Relaxed structures: P63/mmc Zr(0001) on Aem2 Bi2TeO5(100)

5 cells of Zr(0001) on 1 of Bi2TeO5(100), with [1-100] along [001]; the film is strained by +1.6% and −2.0% in the plane and +0.1% along its normal. The learned potential PET-MAD placed the film on the substrate, for up to three pairs of terminations. DFT then relaxed up to 6 Å on each side of the interface, with the rest of the substrate held and the rest of the film rigid, and the same atoms of each slab alone.

The strained slab of P63/mmc Zr(0001) alone (Zr25), relaxed in r2SCAN+rVV10:
25
Lattice="5.4944 0 0 2.7472 8.2197 0 0 0 24" pbc="T T F"
Zr 5.373 1.082 6.944
Zr 2.626 2.726 6.944
Zr 5.373 4.37 6.944
Zr 2.626 6.014 6.944
Zr 5.373 7.658 6.944
Zr 3.421 1.078 9.359
Zr 6.168 2.722 9.359
Zr 3.421 4.366 9.359
Zr 6.168 6.01 9.359
Zr 3.421 7.654 9.359
Zr 5.352 1.077 11.997
Zr 2.605 2.721 11.997
Zr 5.352 4.365 11.997
Zr 2.605 6.009 11.997
Zr 5.352 7.653 11.997
Zr 3.46 1.074 14.601
Zr 6.207 2.718 14.601
Zr 3.46 4.362 14.601
Zr 6.207 6.006 14.601
Zr 3.46 7.65 14.601
Zr 5.354 1.078 17.03
Zr 2.607 2.722 17.03
Zr 5.354 4.366 17.03
Zr 2.607 6.01 17.03
Zr 5.354 7.654 17.03
